Relaxed surfaces of Mo4Cu5O12 (C2/m)

Miller indices refer to the conventional cell with roughly a = 9.5 Å, b = 8.4 Å, c = 6.7 Å, beta = 90.5°. A slab's termination, or an adsorbate's site, needn't be the most stable one. Unless it was free, the lattice is the bulk crystal's, which may come from another functional.

A (110) slab (20 Cu, 16 Mo and 48 O atoms, net moment 16.3 μB), relaxed in r2SCAN with the first 34 atoms held:
84
Lattice="9.224 0 0 -0.5537 9.3354 0 0 0 27.2298" pbc="T T F"
Cu 6.162 1.687 11.46
Cu 1.273 6.354 11.46
Mo 3.552 3.848 11.729
Mo 7.888 8.516 11.729
O 1.897 3.066 11.826
Cu 6.86 4.359 11.802
O 6.232 7.734 11.826
Cu 1.971 9.027 11.802
Mo 0.22 2.237 12.024
Mo 4.555 6.905 12.024
O 7.781 1.015 12.069
O 2.892 5.683 12.069
O 8.451 3.816 12.429
O 3.562 8.484 12.429
O 4.102 3.471 13.437
O 8.437 8.138 13.437
Cu 4.841 0.303 13.615
Cu -0.048 4.971 13.615
O 0.691 1.803 13.792
O 5.026 6.471 13.792
O 5.565 1.458 14.801
O 0.676 6.125 14.801
Mo 4.573 3.037 15.206
O 6.236 4.259 15.161
Mo -0.316 7.704 15.206
O 1.347 8.927 15.161
Cu 7.156 0.915 15.427
O 2.896 2.208 15.404
Cu 2.268 5.582 15.427
O 7.231 6.875 15.404
Mo 1.24 1.426 15.501
Mo 5.575 6.094 15.501
Cu 7.855 3.587 15.769
Cu 2.966 8.255 15.769
O 0.123 1.123 7.505
O 4.419 5.762 7.492
O 0.371 5.52 8.206
O 5.168 0.785 8.312
O 5.644 3.508 8.743
O 0.905 8.225 8.849
Cu 2.03 5.148 8.949
Cu 6.693 0.183 9.034
Mo 0.72 0.689 9.009
O 2.525 1.54 8.966
Cu 0.027 3.933 9.048
Mo 5.026 5.426 9.025
O 6.79 6.107 8.983
Mo 8.525 6.874 9.033
Mo 4.249 2.113 9.102
Cu 7.193 2.765 9.452
Cu 2.539 7.622 9.5
O 7.753 8.83 9.595
O 3.444 4.203 9.664
O 8.996 2.354 9.951
O 4.226 7.005 9.989
O 4.436 2.159 11.007
O -0.409 6.916 10.972
O 0.916 0.408 11.262
O 5.256 5.048 11.312
O 8.76 0.226 15.918
O 3.876 4.866 15.967
O 0.356 3.114 16.223
O 4.647 7.693 16.258
O 0.013 7.604 17.241
O 5.02 2.92 17.278
O 1.348 1.071 17.566
O 5.709 5.779 17.635
Cu 1.7 6.987 17.73
Cu 6.823 2.508 17.778
Mo 0.544 3.161 18.128
Cu 4.766 1.341 18.181
Mo 4.073 4.585 18.221
Cu 7.323 5.091 18.196
Mo 4.938 7.735 18.197
O 6.672 8.502 18.247
Mo 8.437 9.183 18.205
Cu 2.763 0.126 18.281
O 2.267 3.734 18.264
O 3.333 6.384 18.38
O 8.372 1.766 18.487
O 8.849 4.489 18.917
O 3.868 9.089 19.024
O 4.67 4.15 19.725
O -0.181 8.847 19.737

A (110) slab (10 Cu, 8 Mo and 24 O atoms, net moment 8.1 μB), relaxed in r2SCAN with the first 18 atoms held:
42
Lattice="6.3703 0 0 0.0932 6.7586 0 0 0 27.0523" pbc="T T F"
O 5.439 0.403 11.284
Cu 0.941 3.367 11.46
Mo 1.227 6.743 11.729
Cu 4.878 2.06 11.802
O 2.926 6.062 11.826
Mo 4.675 5.397 12.024
O 0.332 5.01 12.069
O 4.193 3.596 12.429
O 1.036 0.644 13.437
Cu 2.854 3.341 13.615
O 4.672 6.038 13.792
O 1.515 3.086 14.801
Mo 1.033 1.284 15.206
O 5.376 1.671 15.161
O 2.782 0.619 15.404
Cu 0.83 4.621 15.427
Mo 4.575 6.697 15.501
Cu 4.767 3.314 15.769
O 5.601 6.02 7.509
O 2.139 3.256 8.182
O 6.213 1.76 8.759
Cu 1.302 4.768 8.854
Mo 5.333 0.035 9.003
O 3.599 0.791 8.95
Mo 1.878 1.541 9.007
Cu 3.521 4.101 9.037
Cu 5.702 3.346 9.533
O 1.045 6.432 9.613
O 4.84 4.997 9.96
O 1.662 1.755 10.95
O 0.24 6.271 15.914
O 3.939 4.9 16.212
O 0.844 1.613 17.229
O 4.616 0.263 17.596
Cu 0.092 3.254 17.723
Mo 3.753 5.005 18.118
Cu 4.088 1.925 18.186
O 2.16 5.864 18.25
Mo 0.313 6.697 18.203
O 5.809 4.895 18.341
O 3.515 3.448 18.947
O 0.133 0.527 19.762

A (010) slab (15 Cu, 12 Mo and 36 O atoms, net moment 14.3 μB), relaxed in r2SCAN with the first 23 atoms held:
63
Lattice="6.7593 0 0 -0.1756 9.5264 0 0 0 28.8663" pbc="T T F"
Mo -0.088 4.763 11.911
Mo 0 0 12.726
O 5.015 0.877 13.05
O 1.569 8.65 13.05
Cu 3.38 0 13.085
O 6.014 3.549 13.118
O 0.57 5.977 13.118
O 0.39 1.252 14.433
Cu 2.039 2.033 14.433
Mo 5.373 2.367 14.433
O 3.565 2.977 14.433
Cu 3.292 4.763 14.433
O 3.019 6.549 14.433
Mo 1.21 7.16 14.433
Cu 4.544 7.493 14.433
O 6.194 8.274 14.433
O 6.014 3.549 15.748
O 0.57 5.977 15.748
Cu 3.38 0 15.781
O 5.015 0.877 15.816
O 1.569 8.65 15.816
Mo 0 0 16.14
Mo -0.088 4.763 16.955
O 6.006 3.563 7.4
O 0.577 5.963 7.4
Mo -0.088 4.763 8.391
O 1.647 3.876 8.894
O 4.937 5.65 8.894
Cu 3.292 4.763 8.988
O 3.139 1.772 9.978
O 3.445 7.755 9.978
Cu 3.38 0 10.056
Cu 4.671 2.708 10.156
Cu 1.913 6.818 10.156
O 6.291 3.524 10.297
O 0.292 6.002 10.297
Mo 1.43 2.538 10.378
Mo 5.154 6.989 10.378
O 0.724 1.205 11.443
O 5.859 8.322 11.443
Cu 3.292 4.763 11.675
O 1.712 3.828 11.771
O 4.871 5.699 11.771
O 1.712 3.828 17.095
O 4.871 5.699 17.095
Cu 3.292 4.763 17.191
O 0.724 1.205 17.424
O 5.859 8.322 17.424
Mo 1.43 2.538 18.488
Mo 5.154 6.989 18.488
O 6.291 3.524 18.57
O 0.292 6.002 18.57
Cu 4.671 2.708 18.71
Cu 1.913 6.818 18.71
Cu 3.38 0 18.811
O 3.139 1.772 18.888
O 3.445 7.755 18.888
Cu 3.292 4.763 19.879
O 1.647 3.876 19.972
O 4.937 5.65 19.972
Mo -0.088 4.763 20.475
O 6.006 3.563 21.466
O 0.577 5.963 21.466

A (11-1) slab (15 Cu, 12 Mo and 36 O atoms, net moment 11.1 μB), relaxed in r2SCAN with the first 23 atoms held:
63
Lattice="6.3703 0 0 0.8484 9.3132 0 0 0 28.1604" pbc="T T F"
Cu 1.585 4.366 11.69
Cu 4.878 0.595 11.88
O 1.884 7.758 12.118
Cu 0.941 1.787 12.517
O 4.866 4.003 12.578
O 1.024 5.23 13.196
Mo 5.33 5.839 13.154
O 4.193 1.297 13.383
O 3.63 6.405 13.545
Mo 1.882 7.027 13.851
Cu 2.854 0.304 14.08
O 0.332 2.58 14.079
O 6.225 7.342 14.081
Mo 4.675 2.895 14.309
O 2.926 3.517 14.615
O 2.363 8.625 14.777
Mo 1.227 4.082 15.007
O 5.532 4.692 14.964
O 1.691 5.918 15.582
Cu 5.615 8.135 15.644
O 4.672 2.163 16.042
Cu 0.83 0.013 16.28
Cu 4.971 5.556 16.47
O 1.243 3.01 7.594
Cu 6.339 4.28 7.993
O 5.503 8.286 8.138
O 0.832 0.284 8.634
O 3.392 1.453 8.703
O 5.111 5.461 8.686
Mo 5.106 0.737 8.764
Mo 1.614 2.016 9.021
O 5.992 2.382 9.539
Cu 3.89 4.385 9.517
Cu 1.638 5.289 9.537
O 1.018 6.979 9.495
Mo 5.367 7.105 9.583
O 3.603 7.744 9.949
O 2.325 3.608 10.152
Mo 1.977 8.451 10.399
O 6.229 8.961 10.425
O 1.549 0.994 10.945
Cu 5.514 3.142 11.116
O 5.405 6.472 11.429
O 1.152 3.45 16.732
Cu 1.043 6.78 17.045
O 5.007 8.928 17.215
O 0.327 0.961 17.735
Mo 4.58 1.471 17.761
O 4.231 6.314 18.009
O 2.954 2.178 18.211
Mo 1.19 2.816 18.577
Cu 4.919 4.633 18.623
Cu 2.667 5.536 18.644
O 6.935 7.54 18.621
O 5.539 2.943 18.666
Mo 4.943 7.906 19.139
Mo 1.45 9.185 19.396
O 4.876 0.325 19.526
O 1.445 4.461 19.474
O 3.164 8.469 19.457
O 1.053 1.636 20.023
Cu 6.588 5.642 20.167
O 5.313 6.912 20.567

A (111) slab (15 Cu, 12 Mo and 36 O atoms, net moment 13 μB), relaxed in r2SCAN with the first 23 atoms held:
63
Lattice="6.3703 0 0 -0.662 9.2002 0 0 0 28.1923" pbc="T T F"
O 0.269 8.336 11.61
Cu 2.854 4.6 11.936
O 5.439 0.864 12.263
Cu 0.83 6.776 12.372
O 4.11 7.638 12.792
Mo 1.133 0.866 12.874
O 1.515 5.23 12.973
O 2.833 0.438 13.413
Cu 4.767 6.062 13.519
O 1.036 2.519 13.662
Mo 4.582 0.092 14.013
O 5.376 4.45 14.207
O -0.423 9.042 14.312
Mo 1.033 4.2 14.506
O 4.579 1.773 14.858
Cu 0.186 7.43 15
O 2.782 3.854 15.106
O 3.438 8.262 15.547
Mo 4.482 3.426 15.645
O 0.843 5.854 15.727
Cu 4.123 6.716 16.147
O 0.176 3.428 16.256
Cu 2.099 8.892 16.583
O 5.841 5.813 7.922
Cu 3.728 1.93 8.062
O 5.079 3.166 8.16
O 2.081 1.168 8.277
Cu 1.734 3.06 8.33
O 2.608 4.789 8.294
Mo 1.126 5.833 8.751
O 1.428 7.58 8.873
Cu 5.92 1.759 8.988
Mo 4.645 4.785 9.145
O 6.232 0.046 9.595
Mo 1.874 0.083 9.866
O 0.134 4.854 10.088
O 4.433 6.65 10.139
O 2.967 8.965 10.506
Cu 0.862 3.259 10.671
O 4.046 3.926 10.772
Mo 4.602 8.214 10.96
O 1.608 1.638 11.131
Cu 4.818 2.424 11.485
O 4.64 5.148 16.935
Cu 0.749 1.845 17.016
O 3.964 2.715 17.404
Mo 0.301 5.211 17.545
O 1.49 0.304 17.664
Cu 4.654 1.101 17.958
O 2.009 4.592 18.075
O 0.32 6.822 18.427
O 4.605 8.62 18.42
Mo 3.706 4.188 18.741
O 5.722 4.173 18.956
Mo 0.174 8.587 19.261
Cu 0.025 2.559 19.49
O 3.649 5.94 19.597
Mo 3.827 7.722 19.896
O 3.36 3.006 20.015
O 0.755 1.048 20.128
Cu 2.877 1.239 20.121
O 2.144 8.502 20.138
O 5.275 7.86 20.909
